Relaxed point defects in YScO4 (Cm)

Each is one defect in a periodic cell, named by the atoms that it adds and removes. Nearby atoms may have rearranged, and its site needn't be the most stable one. Unless it was free, the lattice is the bulk crystal's, which may come from another functional.

One interstitial Sc atom (O52Sc14Y13, charge +2, atomic moments summing to 0.9 μB), loosely relaxed in r2SCAN:
79
Lattice="6.6865 7.1166 -0.0173 7.2988 -3.5583 -5.931 -2.731 8.8957 -5.905" pbc="T T T"
O 9.997 10.698 -11.299
O 7.94 7.094 -9.57
O 4.718 8.756 -9.578
O 7.869 10.683 -9.576
O 4.527 5.35 -9.538
O 11.225 8.924 -9.533
Sc 6.664 5.343 -9.165
Sc 3.318 7.071 -9.153
Sc 10.043 7.096 -9.173
Sc 6.832 8.818 -9.198
Sc 9.993 10.695 -9.188
Sc 6.733 12.485 -9.177
O 9.294 8.905 -8.025
O 5.965 10.645 -8.011
O 5.933 3.628 -7.933
O 2.601 5.34 -7.94
O 9.334 5.332 -7.928
O 6.015 7.094 -7.91
O 12.609 7.091 -7.945
O 2.714 8.882 -7.932
O 7.989 5.347 -7.35
O 1.369 8.938 -7.352
O 4.611 3.569 -7.303
O 1.27 5.348 -7.315
O 11.287 7.094 -7.328
O 4.666 7.153 -7.34
O 8.021 8.895 -7.275
O 7.72 1.731 -7.235
O 4.682 14.266 -7.234
O 4.808 10.661 -7.07
Y 3.786 1.73 -6.059
Y 7.352 3.518 -6.068
Y 7.253 0.022 -5.967
Y 10.595 1.765 -6.031
Y 3.914 5.397 -6.022
Y 7.262 7.087 -5.955
Y 7.264 -3.514 -5.891
Y 10.619 5.33 -5.943
Y 0.568 7.131 -5.91
Y 3.931 8.858 -5.856
Y 0.625 10.667 -5.924
Y 7.229 10.694 -5.941
Y 3.936 12.484 -5.847
O 9.434 -0.02 -5.415
O 9.416 3.558 -5.368
O 9.396 7.093 -5.369
O -0.627 8.918 -5.353
O 6.069 8.858 -5.355
O 6.035 -1.754 -5.338
O 2.732 3.628 -5.316
O 6.088 5.246 -5.329
O 2.708 7.082 -5.314
O 2.766 10.665 -5.343
O 6.075 12.495 -5.335
O 5.933 1.85 -5.155
Sc 5.053 3.426 -3.993
O 3.771 1.914 -3.67
O 0.479 3.555 -3.651
O 4.205 5.203 -3.668
O 7.353 7.219 -3.651
O 7.215 3.533 -3.616
O 10.616 5.347 -3.641
O 0.577 7.171 -3.611
O 3.94 8.885 -3.624
Sc 2.775 0.065 -3.239
Sc 2.668 7.144 -3.201
Sc 6.01 8.941 -3.234
Sc 2.406 3.575 -3.121
Sc -0.633 5.391 -3.148
Sc 6.329 5.624 -3.124
Sc 6.661 1.504 -3.017
O 2.262 5.38 -2.184
O 8.7 5.374 -2.059
O 1.99 1.795 -1.952
O 5.43 3.419 -1.972
O 5.4 7.192 -1.987
O 0.64 1.791 -1.387
O 4.08 3.489 -1.398
O 4.06 7.14 -1.424

One interstitial O atom (O53Sc13Y13, charge +2), relaxed in r2SCAN:
79
Lattice="6.6865 7.1166 -0.0173 7.2988 -3.5583 -5.931 -2.731 8.8957 -5.905" pbc="T T T"
Y 4.561 5.385 -11.707
O 10.014 10.708 -11.31
O 11.239 8.913 -9.564
O 7.929 10.622 -9.578
O 4.567 5.338 -9.486
O 7.916 7.11 -9.517
O 4.58 8.906 -9.517
Sc 10.03 10.655 -9.161
Sc 6.802 12.349 -9.178
Sc 6.672 5.353 -9.131
Sc 3.323 7.135 -9.083
Sc 10.02 7.137 -9.145
Sc 6.684 8.883 -9.134
O 5.976 0.031 -7.92
O 5.997 3.554 -7.903
O 2.633 5.326 -7.918
O 9.343 5.325 -7.908
O 6 7.112 -7.905
O 2.633 8.889 -7.903
O 9.34 8.905 -7.912
O 6.017 10.645 -7.883
O 8.028 1.76 -7.35
O 4.65 3.54 -7.323
O 1.296 5.32 -7.306
O 8.008 5.325 -7.304
O 4.667 7.123 -7.291
O 11.328 7.125 -7.327
O 1.296 8.889 -7.298
O 8.004 8.906 -7.304
O 4.66 10.685 -7.329
O 4.646 14.286 -7.166
Y 10.628 1.7 -5.975
Y 7.344 3.509 -5.973
Y 3.992 5.325 -6.014
Y 0.537 7.105 -5.96
Y 7.273 -0.004 -5.919
Y 3.932 1.787 -5.923
Y 10.633 5.384 -5.89
Y 7.264 7.134 -5.938
Y 3.927 8.903 -5.937
Y 0.603 10.649 -5.873
Y 7.291 10.673 -5.92
Y 3.924 12.435 -5.902
O 9.41 -0.025 -5.375
O 6.066 1.778 -5.363
O 9.521 3.529 -5.43
O 2.693 7.061 -5.376
O 9.394 7.109 -5.365
O 6.049 8.906 -5.361
O 2.753 3.613 -5.289
O 6.114 5.287 -5.291
O -0.614 8.904 -5.314
O 2.726 10.678 -5.329
O 6.063 12.438 -5.345
O 6.06 -1.725 -5.224
O 7.456 3.438 -3.69
O 0.547 7.145 -3.651
O 3.89 8.875 -3.671
O 3.918 1.736 -3.64
O 0.584 3.519 -3.609
O 3.832 5.251 -3.62
O 10.587 5.332 -3.614
O 7.282 7.155 -3.619
Sc 2.529 7.245 -3.331
Sc 6.037 8.957 -3.254
Sc 2.757 0.026 -3.221
Sc 6.088 1.72 -3.248
Sc 2.628 3.405 -3.187
Sc 6.655 5.235 -3.248
Sc -0.654 5.34 -3.213
O 4.639 5.576 -2.562
O 8.62 5.337 -2.077
O 2.051 5.353 -2.056
O 5.398 3.429 -2.015
O 1.996 1.733 -1.932
O 4.029 7.025 -1.682
O 5.115 7.811 -1.55
O 0.64 1.754 -1.386
O 4.061 3.433 -1.443

One interstitial O atom (O53Sc13Y13, charge -2), loosely relaxed in r2SCAN:
79
Lattice="6.6865 7.1166 -0.0173 7.2988 -3.5583 -5.931 -2.731 8.8957 -5.905" pbc="T T T"
O 10.006 10.658 -11.273
O 4.573 5.321 -9.556
O 7.914 10.693 -9.567
O 7.92 7.104 -9.549
O 4.618 8.808 -9.544
O 11.269 8.89 -9.546
Sc 6.684 5.336 -9.137
Sc 3.361 7.121 -9.134
Sc 10.043 7.126 -9.135
Sc 6.668 8.887 -9.147
Sc 10.014 10.682 -9.148
Sc 6.712 12.457 -9.15
O 5.992 -0.016 -7.895
O 6.001 3.56 -7.912
O 2.663 5.329 -7.859
O 9.331 5.362 -7.901
O 6 7.108 -7.899
O 2.669 8.914 -7.925
O 9.349 8.92 -7.896
O 5.984 10.667 -7.925
O 5.994 14.221 -7.874
O 4.637 3.564 -7.366
O 7.981 8.941 -7.362
O 7.992 1.785 -7.284
O 11.346 3.592 -7.309
O 1.3 5.339 -7.307
O 7.984 5.337 -7.309
O 4.647 7.078 -7.317
O 11.33 7.142 -7.318
O 1.34 8.868 -7.281
O 4.634 10.693 -7.337
Y 10.594 1.807 -5.954
Y 7.341 -0.072 -5.934
Y 7.168 3.561 -5.857
Y 10.621 5.351 -5.928
Y 0.617 7.114 -5.903
Y 7.351 7.191 -5.94
Y 3.924 8.885 -5.95
Y 0.611 10.663 -5.915
Y 7.225 10.685 -5.932
Y 3.96 12.455 -5.882
Y 4.009 1.861 -5.842
Y 3.995 5.268 -5.845
O 6.068 -1.815 -5.36
O 9.46 -0.007 -5.36
O 6.156 1.602 -5.397
O 2.605 3.558 -5.397
O 9.379 3.576 -5.385
O 6.149 5.516 -5.42
O 2.733 7.116 -5.365
O 9.457 7.136 -5.374
O 6.038 8.901 -5.375
O -0.619 8.896 -5.347
O 2.733 10.682 -5.342
O 6.078 12.479 -5.333
O 4.993 3.564 -4.46
O 3.863 1.613 -3.55
O 0.572 3.548 -3.619
O 7.404 3.57 -3.6
O 10.653 5.319 -3.647
O 3.859 5.523 -3.561
O 0.603 7.141 -3.619
O 7.315 7.159 -3.644
O 3.945 8.925 -3.638
Sc 5.97 1.939 -3.31
Sc 2.915 3.562 -3.313
Sc 5.976 5.213 -3.319
Sc 2.695 -0.033 -3.21
Sc -0.577 5.305 -3.18
Sc 2.706 7.17 -3.213
Sc 6.089 8.885 -3.241
O 2.05 1.769 -1.974
O 2.023 5.353 -1.999
O 5.383 7.101 -2.004
O 5.397 3.572 -1.869
O 0.7 1.739 -1.389
O 4.014 3.565 -1.39
O 7.357 5.311 -1.431
Y 6.66 7.085 -0.037

One interstitial O atom (O53Sc13Y13, charge -4), loosely relaxed in r2SCAN:
79
Lattice="6.6865 7.1166 -0.0173 7.2988 -3.5583 -5.931 -2.731 8.8957 -5.905" pbc="T T T"
O 10.006 10.642 -11.289
O 6.755 8.818 -11.227
O 8.25 6.82 -9.731
O 11.301 8.904 -9.556
O 7.922 10.707 -9.588
O 4.546 5.298 -9.549
O 4.587 8.917 -9.532
Sc 10.146 7.067 -9.19
Sc 10.015 10.677 -9.156
Sc 6.711 5.426 -9.115
Sc 6.64 8.895 -9.1
Sc 6.725 12.468 -9.148
Sc 3.465 7.131 -8.963
O 6.368 7.176 -8.203
O 2.636 9.046 -7.964
O 5.995 -0.017 -7.882
O 5.985 3.575 -7.883
O 2.601 5.21 -7.878
O 9.372 8.915 -7.938
O 6.007 10.681 -7.934
O 5.992 14.238 -7.872
O 9.382 5.301 -7.822
O 4.614 3.583 -7.346
O 11.364 3.575 -7.265
O 1.266 5.341 -7.283
O 8.02 5.25 -7.279
O 11.334 7.132 -7.295
O 1.328 8.868 -7.305
O 8.037 9.045 -7.342
O 4.662 10.7 -7.34
O 7.99 1.77 -7.243
O 4.204 7.074 -7.142
Y 7.284 7.178 -6.125
Y 3.917 8.826 -5.983
Y 7.347 -0.086 -5.902
Y 10.589 1.783 -5.929
Y 3.977 1.874 -5.86
Y 13.937 3.549 -5.941
Y 3.937 5.346 -5.872
Y 10.643 5.354 -5.876
Y 0.584 7.142 -5.862
Y 0.688 10.635 -5.942
Y 7.212 10.695 -5.918
Y 3.989 12.465 -5.907
Y 7.139 3.573 -5.841
O 6.127 1.594 -5.428
O 2.595 3.582 -5.377
O 9.381 3.563 -5.377
O 6.117 5.533 -5.443
O 9.404 7.134 -5.415
O -0.652 8.914 -5.368
O 6.052 8.9 -5.396
O 2.844 10.71 -5.436
O 6.087 -1.797 -5.341
O 6.088 12.491 -5.329
O 2.603 7.156 -5.181
O 5.017 3.558 -4.463
O 7.286 7.145 -3.669
O 3.811 1.627 -3.588
O 0.576 3.552 -3.607
O 7.412 3.587 -3.595
O 10.631 5.334 -3.626
O 0.546 7.099 -3.564
O 3.994 8.893 -3.627
O 3.846 5.515 -3.545
Sc 5.955 1.941 -3.325
Sc 2.888 3.565 -3.315
Sc 5.957 5.23 -3.343
Sc 6.102 8.86 -3.256
Sc 2.654 -0.037 -3.246
Sc -0.588 5.335 -3.162
Sc 2.657 7.157 -3.154
O 2.032 1.769 -1.979
O 2.016 5.33 -1.968
O 5.388 7.082 -1.992
O 5.401 3.591 -1.881
O 0.678 1.744 -1.399
O 4.016 3.569 -1.404
O 7.353 5.337 -1.433

One interstitial O atom (O53Sc13Y13, charge +1, atomic moments summing to 0.9 μB), loosely relaxed in r2SCAN:
79
Lattice="6.6865 7.1166 -0.0173 7.2988 -3.5583 -5.931 -2.731 8.8957 -5.905" pbc="T T T"
Y 4.596 5.344 -11.72
O 10.028 10.682 -11.281
O 11.253 8.901 -9.557
O 7.91 10.657 -9.572
O 4.577 5.333 -9.489
O 7.908 7.129 -9.544
O 4.563 8.898 -9.535
Sc 10.016 10.649 -9.16
Sc 6.689 5.358 -9.123
Sc 3.338 7.135 -9.118
Sc 10.023 7.154 -9.141
Sc 6.678 8.895 -9.148
Sc 6.732 12.411 -9.149
O 2.633 5.329 -7.951
O 5.989 0.022 -7.895
O 5.999 3.541 -7.913
O 9.324 5.398 -7.88
O 5.986 7.128 -7.907
O 2.652 8.885 -7.885
O 9.327 8.901 -7.906
O 6.002 10.66 -7.911
O 5.969 14.227 -7.899
O 8.043 1.77 -7.361
O 4.651 3.504 -7.335
O 1.314 5.331 -7.3
O 7.979 5.35 -7.301
O 4.647 7.129 -7.307
O 11.335 7.117 -7.312
O 1.319 8.88 -7.267
O 7.975 8.886 -7.336
O 4.663 10.668 -7.307
O 11.364 3.703 -7.246
Y 3.955 5.291 -6.057
Y 10.634 1.761 -5.965
Y 7.276 0.002 -5.918
Y 3.935 1.772 -5.907
Y 7.302 3.537 -5.948
Y 10.601 5.393 -5.859
Y 0.617 7.102 -5.889
Y 7.252 7.125 -5.921
Y 3.92 8.884 -5.904
Y 0.61 10.677 -5.892
Y 7.266 10.664 -5.937
Y 3.95 12.442 -5.905
O 9.412 0.003 -5.38
O 2.692 3.505 -5.371
O 9.444 3.554 -5.378
O 6.097 5.318 -5.379
O 6.041 8.895 -5.351
O 6.065 -1.766 -5.297
O 6.075 1.782 -5.344
O 2.768 7.041 -5.274
O 9.38 7.126 -5.334
O -0.581 8.894 -5.311
O 2.731 10.681 -5.334
O 6.089 12.461 -5.334
O 4.036 4.79 -3.866
O 7.365 3.506 -3.65
O 3.93 1.711 -3.612
O 0.578 3.519 -3.613
O 10.616 5.346 -3.609
O 7.269 7.107 -3.61
O 0.601 7.159 -3.598
O 3.919 8.935 -3.616
Sc 2.722 -0.023 -3.193
Sc 6.069 1.753 -3.217
Sc 2.632 3.376 -3.207
Sc 6.328 5.238 -3.245
Sc -0.622 5.341 -3.208
Sc 2.641 7.275 -3.184
Sc 6.046 8.94 -3.249
O 4.333 5.892 -3.032
O 5.41 3.496 -1.968
O 2.086 5.36 -2.043
O 2.011 1.715 -1.941
O 5.349 7.469 -1.745
O 0.669 1.752 -1.371
O 4.041 3.533 -1.433
O 7.375 5.359 -1.342

One interstitial O atom (O53Sc13Y13, charge -1, atomic moments summing to 0.9 μB), loosely relaxed in r2SCAN:
79
Lattice="6.6865 7.1166 -0.0173 7.2988 -3.5583 -5.931 -2.731 8.8957 -5.905" pbc="T T T"
O 10.014 10.664 -11.28
O 4.572 5.331 -9.556
O 11.26 8.895 -9.551
O 7.909 10.682 -9.569
O 7.918 7.12 -9.548
O 4.572 8.873 -9.545
Sc 6.659 8.903 -9.154
Sc 10.015 10.681 -9.159
Sc 6.687 5.347 -9.139
Sc 3.355 7.123 -9.139
Sc 10.038 7.125 -9.14
Sc 6.723 12.459 -9.147
O 5.988 0.002 -7.906
O 6 3.565 -7.906
O 2.66 5.33 -7.872
O 9.346 5.343 -7.928
O 5.993 7.127 -7.918
O 2.662 8.913 -7.908
O 9.344 8.921 -7.899
O 5.984 10.67 -7.918
O 6.002 14.221 -7.866
O 4.631 3.553 -7.377
O 7.978 8.952 -7.361
O 7.993 1.799 -7.298
O 11.344 3.557 -7.335
O 1.304 5.34 -7.304
O 8.005 5.351 -7.323
O 4.645 7.096 -7.326
O 11.334 7.155 -7.31
O 1.335 8.869 -7.265
O 4.636 10.688 -7.328
Y 7.299 -0.027 -5.928
Y 3.96 1.847 -5.85
Y 10.61 1.786 -5.95
Y 7.238 3.609 -5.884
Y 4.005 5.271 -5.891
Y 10.63 5.35 -5.94
Y 0.623 7.111 -5.891
Y 7.341 7.197 -5.945
Y 3.928 8.879 -5.93
Y 0.605 10.667 -5.905
Y 7.224 10.696 -5.93
Y 3.952 12.455 -5.892
O 6.073 -1.798 -5.365
O 9.423 -0.006 -5.366
O 6.123 1.712 -5.368
O 2.608 3.556 -5.359
O 9.411 3.572 -5.392
O 6.159 5.528 -5.425
O 9.448 7.124 -5.375
O 6.045 8.913 -5.357
O 2.756 7.082 -5.34
O -0.614 8.89 -5.337
O 2.735 10.675 -5.336
O 6.073 12.481 -5.325
O 5.06 3.534 -4.547
O 0.588 3.548 -3.594
O 7.413 3.58 -3.606
O 3.93 5.345 -3.602
O 10.658 5.324 -3.649
O 0.626 7.134 -3.61
O 7.318 7.154 -3.632
O 3.946 8.898 -3.626
O 3.852 1.637 -3.544
Sc 5.992 1.879 -3.251
Sc 6.065 5.25 -3.302
Sc 2.71 -0.038 -3.207
Sc 2.726 3.517 -3.246
Sc -0.607 5.334 -3.185
Sc 2.726 7.129 -3.218
Sc 6.071 8.875 -3.232
O 2.023 1.771 -1.956
O 2.026 5.332 -1.999
O 5.385 7.082 -2.024
O 5.386 3.558 -1.904
O 0.675 1.765 -1.37
O 4.011 3.551 -1.404
O 7.365 5.316 -1.424
Y 6.668 7.096 -0.029

One interstitial O atom (O53Sc13Y13, charge -3, atomic moments summing to 0.9 μB), loosely relaxed in r2SCAN:
79
Lattice="6.6865 7.1166 -0.0173 7.2988 -3.5583 -5.931 -2.731 8.8957 -5.905" pbc="T T T"
O 10.008 10.645 -11.285
O 4.564 5.293 -9.554
O 8.071 7.089 -9.621
O 11.288 8.893 -9.553
O 7.921 10.695 -9.582
O 4.607 8.851 -9.542
Sc 10.089 7.112 -9.159
Sc 10.013 10.676 -9.152
Sc 6.682 5.367 -9.117
Sc 6.674 8.869 -9.141
Sc 6.721 12.46 -9.149
Sc 3.423 7.128 -9.042
O 6.231 7.127 -8.086
O 5.996 -0.019 -7.894
O 5.996 3.57 -7.897
O 2.624 5.266 -7.867
O 9.355 5.339 -7.882
O 9.379 8.931 -7.9
O 2.645 8.987 -7.944
O 5.999 10.66 -7.931
O 5.993 14.232 -7.876
O 4.628 3.574 -7.359
O 8.017 8.989 -7.36
O 7.988 1.779 -7.266
O 11.353 3.585 -7.29
O 1.274 5.336 -7.298
O 8.009 5.289 -7.295
O 11.336 7.136 -7.308
O 1.324 8.875 -7.295
O 4.65 10.688 -7.342
O 4.383 7.068 -7.19
Y 13.947 3.534 -5.953
Y 7.309 7.187 -6.03
Y 3.928 8.844 -5.97
Y 7.338 -0.08 -5.921
Y 10.594 1.802 -5.946
Y 3.973 5.306 -5.856
Y 10.634 5.352 -5.901
Y 0.593 7.127 -5.887
Y 0.65 10.661 -5.928
Y 7.224 10.688 -5.931
Y 3.969 12.449 -5.896
Y 3.995 1.869 -5.846
Y 7.151 3.562 -5.842
O 9.462 -0.029 -5.361
O 6.14 1.588 -5.41
O 2.602 3.571 -5.386
O 9.382 3.573 -5.38
O 6.144 5.524 -5.423
O 9.428 7.131 -5.398
O 6.05 8.909 -5.375
O 2.784 10.681 -5.381
O 6.08 -1.813 -5.343
O 2.653 7.131 -5.274
O -0.626 8.92 -5.339
O 6.08 12.48 -5.33
O 5.026 3.56 -4.474
O 7.301 7.157 -3.66
O 3.83 1.629 -3.569
O 0.589 3.552 -3.608
O 7.414 3.572 -3.59
O 10.651 5.33 -3.631
O 3.851 5.514 -3.555
O 0.57 7.122 -3.595
O 3.966 8.906 -3.633
Sc 5.961 1.936 -3.318
Sc 2.868 3.565 -3.31
Sc 5.966 5.213 -3.33
Sc 2.675 -0.032 -3.231
Sc -0.58 5.321 -3.17
Sc 2.683 7.163 -3.191
Sc 6.091 8.867 -3.246
O 2.037 1.77 -1.971
O 2.017 5.345 -1.984
O 5.386 7.09 -1.997
O 5.396 3.574 -1.878
O 0.684 1.736 -1.393
O 4.01 3.569 -1.404
O 7.359 5.322 -1.424

One interstitial O atom (O53Sc13Y13, charge -5, atomic moments summing to 0.9 μB), loosely relaxed in r2SCAN:
79
Lattice="6.6865 7.1166 -0.0173 7.2988 -3.5583 -5.931 -2.731 8.8957 -5.905" pbc="T T T"
O 10.001 10.678 -11.304
O 6.666 8.822 -11.153
O 8.205 6.989 -9.686
O 11.23 8.907 -9.595
O 7.922 10.702 -9.592
O 4.537 5.306 -9.541
O 4.556 8.896 -9.517
Sc 10.131 7.096 -9.198
Sc 10.002 10.67 -9.175
Sc 6.756 12.452 -9.156
Sc 6.687 5.43 -9.097
Sc 6.653 8.845 -9.077
Sc 3.446 7.125 -8.948
O 6.321 7.148 -8.149
O 5.928 -0.002 -7.858
O 5.957 3.582 -7.893
O 9.374 5.31 -7.863
O 9.373 8.946 -7.897
O 2.649 9.013 -7.92
O 6.02 10.649 -7.925
O 6.012 14.258 -7.892
O 2.581 5.169 -7.847
O 4.58 3.584 -7.372
O 7.999 1.773 -7.295
O 11.359 3.584 -7.265
O 1.245 5.322 -7.26
O 8.024 5.258 -7.29
O 11.274 7.155 -7.258
O 1.329 8.867 -7.281
O 8.03 9.054 -7.315
O 4.674 10.642 -7.334
O 4.164 7.037 -7.129
Y 7.306 7.181 -6.11
Y 3.908 8.789 -5.963
Y 3.874 12.458 -6.031
Y 7.333 -0.09 -5.933
Y 10.568 1.769 -5.94
Y 7.155 3.563 -5.875
Y 13.94 3.556 -5.93
Y 3.938 5.315 -5.853
Y 10.65 5.364 -5.887
Y 0.557 7.141 -5.854
Y 0.665 10.66 -5.931
Y 7.195 10.702 -5.864
Y 3.983 1.889 -5.84
O 6.162 1.594 -5.452
O 6.152 5.525 -5.475
O 6.087 -1.794 -5.353
O 9.402 3.588 -5.401
O 9.414 7.142 -5.385
O 6.045 8.854 -5.415
O 2.832 10.661 -5.434
O 5.995 12.527 -5.397
O -0.652 8.933 -5.332
O 2.572 3.575 -5.222
O 2.581 7.11 -5.162
O 5.041 3.56 -4.59
O 0.259 3.568 -3.651
O 7.488 3.572 -3.662
O 7.296 7.126 -3.679
O 3.957 1.568 -3.576
O 10.655 5.32 -3.621
O 0.513 7.112 -3.575
O 3.966 8.89 -3.624
O 3.997 5.587 -3.546
Sc 6.076 5.29 -3.353
Sc 6.067 1.862 -3.325
Sc 6.057 8.874 -3.266
Sc 2.676 -0.024 -3.235
Sc 3.448 3.582 -3.198
Sc -0.667 5.334 -3.208
Sc 2.65 7.143 -3.148
O 5.557 3.577 -2.144
O 2.041 1.716 -2.019
O 2.023 5.376 -2.023
O 5.399 7.127 -1.951
O 0.689 1.733 -1.432
O 7.378 5.39 -1.444
O 3.828 3.568 -1.159

Y in place of one O atom (O51Sc13Y14, charge +1), loosely relaxed in r2SCAN:
78
Lattice="6.6865 7.1166 -0.0173 7.2988 -3.5583 -5.931 -2.731 8.8957 -5.905" pbc="T T T"
O 9.92 10.634 -11.38
O 4.269 5.419 -9.744
O 11.537 9.371 -9.689
O 7.61 6.92 -9.573
O 4.527 8.894 -9.562
O 7.845 10.631 -9.544
Sc 6.207 5.314 -9.389
Sc 3.264 7.185 -9.176
Sc 6.612 8.875 -9.171
Sc 9.921 10.758 -9.25
Sc 6.673 12.36 -9.057
Sc 10.957 7.607 -9.001
Y 9.078 5.588 -8.802
O 6.084 0.307 -8.182
O 5.919 7.037 -7.976
O 9.412 9.094 -8.031
O 6.03 3.705 -7.913
O 2.644 5.36 -7.932
O 5.988 10.598 -7.872
O 5.957 14.189 -7.882
O 2.675 8.891 -7.815
O 8.203 1.886 -7.356
O 4.669 3.528 -7.374
O 8.098 8.803 -7.431
O 10.317 6.846 -7.328
O 4.624 7.105 -7.271
O 4.645 10.65 -7.279
O 1.352 5.348 -7.236
O 11.259 3.643 -7.119
O 1.375 8.928 -7.139
O 8.271 5.255 -6.928
Y 7.224 0.042 -6.018
Y 10.523 1.806 -5.98
Y 3.96 5.243 -5.984
Y 7.222 7.03 -6.002
Y 7.377 10.628 -5.989
Y 3.844 1.602 -5.94
Y 7.279 3.55 -5.946
Y 0.644 7.141 -5.884
Y 3.937 8.905 -5.864
Y 0.566 10.687 -5.859
Y 4.011 12.497 -5.93
Y 10.394 5.3 -5.777
O -0.852 8.877 -5.521
O 5.933 -1.614 -5.424
O 9.358 -0.029 -5.37
O 5.997 1.745 -5.412
O 2.818 3.445 -5.404
O 6.222 12.449 -5.37
O 6.072 5.287 -5.309
O 6.077 8.912 -5.348
O 9.337 3.475 -5.162
O 2.858 7.051 -5.165
O 2.78 10.75 -5.056
O 9.151 7.165 -5.011
O 0.808 3.555 -3.741
O 3.983 1.673 -3.582
O 7.282 3.388 -3.61
O 4.143 5.019 -3.641
O 0.553 7.464 -3.644
O 10.617 5.361 -3.524
O 7.135 7.071 -3.534
O 3.994 8.953 -3.537
Sc 2.801 3.415 -3.261
Sc 6.133 9.208 -3.257
Sc 6.057 1.691 -3.241
Sc 6.163 5.005 -3.238
Sc -0.353 5.498 -3.228
Sc 3.606 6.828 -3.115
Sc 2.774 -0.023 -3.041
O 5.857 7.102 -2.727
O 2.161 5.344 -2.202
O 1.997 1.762 -1.95
O 5.373 3.399 -1.904
O 0.624 1.836 -1.443
O 4.007 3.484 -1.38
O 7.327 5.308 -1.421
Y 6.318 7.169 -0.263

Y in place of one O atom (O51Sc13Y14, charge +3), loosely relaxed in r2SCAN:
78
Lattice="6.6865 7.1166 -0.0173 7.2988 -3.5583 -5.931 -2.731 8.8957 -5.905" pbc="T T T"
O 9.959 10.656 -11.33
O 11.558 9.264 -9.682
O 4.341 5.388 -9.646
O 7.689 6.954 -9.561
O 4.526 8.905 -9.54
O 7.878 10.597 -9.525
Sc 6.24 5.352 -9.275
Sc 10.766 7.636 -9.187
Sc 9.911 10.749 -9.207
Sc 3.259 7.191 -9.142
Sc 6.617 8.87 -9.14
Sc 6.681 12.395 -9.082
Y 9.061 5.524 -8.876
O 12.532 7.145 -7.999
O 9.421 8.887 -8.029
O 6.061 3.674 -7.926
O 2.612 5.339 -7.947
O 5.937 7.048 -7.93
O 2.652 8.938 -7.871
O 5.991 10.623 -7.899
O 5.964 14.247 -7.903
O 4.688 3.52 -7.41
O 8.082 8.792 -7.424
O 8.073 1.799 -7.347
O 11.189 3.638 -7.276
O 1.31 5.315 -7.277
O 11.241 7.019 -7.253
O 4.603 7.103 -7.314
O 4.657 10.67 -7.287
O 1.339 8.955 -7.222
O 8.449 5.352 -6.938
Y 3.976 5.248 -6.038
Y 0.652 7.138 -5.968
Y 7.282 10.631 -5.954
Y 4.028 12.54 -6.028
Y 7.232 0.012 -5.927
Y 10.572 1.715 -5.925
Y 3.946 1.785 -5.878
Y 7.358 3.594 -5.928
Y 7.304 7.064 -5.929
Y 3.934 8.9 -5.942
Y 0.566 10.686 -5.896
Y 10.49 5.345 -5.745
O 5.988 -1.719 -5.367
O 6.081 1.815 -5.376
O 2.7 3.512 -5.373
O 6.081 5.311 -5.376
O -0.765 8.844 -5.399
O 6.04 8.866 -5.373
O 6.209 12.5 -5.378
O 9.365 -0.047 -5.347
O 2.824 7.03 -5.305
O 9.455 3.466 -5.235
O 9.403 7.213 -5.229
O 2.774 10.786 -5.155
O 4.073 5.052 -3.712
O 3.965 1.771 -3.589
O 0.546 3.539 -3.626
O 7.316 3.539 -3.61
O 7.23 7.105 -3.615
O 0.757 7.309 -3.58
O 3.871 8.908 -3.582
O 10.592 5.369 -3.541
Sc 6.157 5.229 -3.277
Sc -0.364 5.476 -3.256
Sc 3.188 6.681 -3.288
Sc 6.089 8.871 -3.274
Sc 2.686 0.021 -3.157
Sc 6.071 1.787 -3.234
Sc 2.71 3.414 -3.236
O 2.077 5.239 -2.086
O 5.156 7.088 -2.131
O 5.382 3.5 -1.958
O 1.97 1.764 -1.948
O 0.603 1.801 -1.421
O 4.022 3.513 -1.413
O 7.338 5.392 -1.444
Y 6.507 7.146 -0.136

Y in place of one O atom (O51Sc13Y14, charge +5), loosely relaxed in r2SCAN:
78
Lattice="6.6865 7.1166 -0.0173 7.2988 -3.5583 -5.931 -2.731 8.8957 -5.905" pbc="T T T"
O 9.852 10.513 -11.179
O 4.794 5.403 -9.729
O 7.843 6.969 -9.617
O 4.414 8.9 -9.452
O 11.272 8.886 -9.499
O 7.822 10.621 -9.517
Sc 6.721 12.367 -9.16
Sc 3.407 7.073 -9.113
Sc 10.056 7.083 -9.132
Sc 6.598 8.883 -9.093
Sc 9.922 10.53 -9.098
Sc 6.727 5.347 -8.92
O 9.376 5.303 -7.986
O 9.308 8.83 -7.97
O 6.028 0.061 -7.946
O 6.045 3.555 -7.879
O 2.715 5.272 -7.946
O 5.953 10.64 -7.904
O 5.989 7.142 -7.831
O 2.349 8.902 -7.816
O 5.938 13.88 -7.632
O 4.672 3.664 -7.404
O 1.373 5.291 -7.367
O 11.391 7.138 -7.351
O 7.984 8.852 -7.361
O 8.056 1.826 -7.319
O 4.623 7.103 -7.314
O 4.632 10.668 -7.265
O 8.109 5.344 -7.247
O 0.982 8.899 -7.2
O 4.555 14.138 -7.159
Y 4.038 1.904 -6.065
Y 10.602 5.304 -6.072
Y 10.471 1.707 -5.96
Y 7.295 10.627 -5.953
Y 7.215 0.051 -5.877
Y 7.338 3.589 -5.906
Y 4.006 5.329 -5.935
Y 0.762 6.906 -5.884
Y 7.399 7.139 -5.926
Y 3.984 8.881 -5.925
Y 13.384 3.476 -5.798
Y 0.728 10.85 -5.83
Y 3.987 12.395 -5.814
O 9.629 7.172 -5.523
O 6.121 1.854 -5.36
O 9.473 3.546 -5.38
O 2.73 3.586 -5.401
O 5.982 -1.723 -5.323
O 9.335 -0.027 -5.266
O 6.132 5.395 -5.318
O 2.809 7.093 -5.33
O 6.098 8.841 -5.32
O 2.772 10.649 -5.3
O 6.127 12.414 -5.286
O 0.571 7.307 -3.75
O 4.077 1.922 -3.707
O 10.703 5.254 -3.671
O 7.742 7.157 -3.71
Sc 3.472 0.045 -3.61
O 0.627 3.554 -3.634
O 7.317 3.579 -3.623
O 3.964 5.315 -3.643
O 3.969 8.907 -3.619
Sc 2.714 3.623 -3.286
Sc 5.964 5.171 -3.268
Sc 2.772 7.144 -3.261
Sc 6.009 9.087 -3.277
Sc 6.16 1.887 -3.213
Sc -0.6 5.366 -3.186
O 5.593 7.111 -2.186
O 2.051 5.422 -2.087
O 5.386 3.564 -1.919
Y 1.504 0.008 -1.792
O 1.991 2.148 -1.716
O 4.014 3.554 -1.439
O 4.32 7.07 -1.414
O 0.594 1.885 -1.285
